Relaxed crystal structures

BaSm2NiO5 (Immm), relaxed in r2SCAN+U:
{"group": "Immm", "cell": {"a": 3.809, "b": 5.869, "c": 11.584}, "sites": [["Ba", "2a", 0, 0, 0], ["Sm", "4j", 0.5, 0, 0.2974], ["Ni", "2c", 0.5, 0.5, 0], ["O", "2d", 0.5, 0, 0.5], ["O", "8l", 0, 0.2409, 0.3538]]}
